Relaxed surfaces of InTa2WSe6 (P-6)

Miller indices refer to the conventional cell with roughly a = 5.9 Å, c = 8.2 Å. A slab's termination, or an adsorbate's site, needn't be the most stable one. Unless it was free, the lattice is the bulk crystal's, which may come from another functional.

A (0001) slab (4 In, 24 Se, 8 Ta and 4 W atoms), relaxed in r2SCAN:
40
Lattice="5.9419 0 0 0 10.2917 0 0 0 31.4182" pbc="T T F"
In 5.9 -0.001 7.813
Se 2.018 0.021 9.911
Se 4.91 1.754 9.935
Se 2.002 3.421 9.918
Se 4.973 5.171 9.939
Se 1.96 6.846 9.921
Se 4.948 8.515 9.939
Ta 0.003 -0.001 11.566
W 2.945 1.724 11.576
Ta 0.036 3.444 11.582
Ta 2.974 5.147 11.583
W 0.03 6.849 11.586
Ta 2.94 8.566 11.579
Se 1.994 0.022 13.223
Se 4.92 1.722 13.208
Se 2 3.402 13.243
Se 4.977 5.169 13.233
Se 1.96 6.864 13.245
Se 4.96 8.55 13.209
In 5.94 0 15.666
In 2.969 5.146 15.752
Se 2.007 0.024 18.185
Se 4.931 1.718 18.174
Se 1.989 3.404 18.209
Se 4.965 5.168 18.196
Se 1.949 6.868 18.211
Se 4.971 8.548 18.175
Ta 0.003 0.001 19.835
W 3.001 1.703 19.832
Ta 5.911 3.42 19.839
W 5.916 6.87 19.842
Ta 3.007 8.59 19.836
Ta 2.974 5.145 19.852
Se 2.002 0.025 21.48
Se 4.931 1.7 21.497
Se 1.978 3.37 21.48
Se 4.989 5.167 21.507
Se 1.939 6.9 21.483
Se 4.973 8.567 21.5
In 2.929 5.145 23.605

A (0001) slab (2 In, 12 Se, 4 Ta and 2 W atoms), relaxed in r2SCAN with the first 7 atoms held:
20
Lattice="5.9419 0 0 -2.971 5.1459 0 0 0 28.9384" pbc="T T F"
In 0 0 13.229
Se 2.001 0.023 15.709
Se 4.922 1.722 15.709
Se 1.99 3.401 15.709
Ta 0 0 17.359
W 2.971 1.715 17.359
Ta 0 3.431 17.359
Se 1.995 0.028 7.474
Se 4.921 1.714 7.474
Se 1.998 3.405 7.474
Ta 0 0 9.12
W 2.971 1.715 9.126
Ta 0 3.431 9.114
Se 2.002 0.022 10.772
Se 4.922 1.723 10.772
Se 1.989 3.401 10.772
Se 2.024 0.021 19.014
Se 4.911 1.742 19.014
Se 1.977 3.382 19.014
In 0 0 21.094
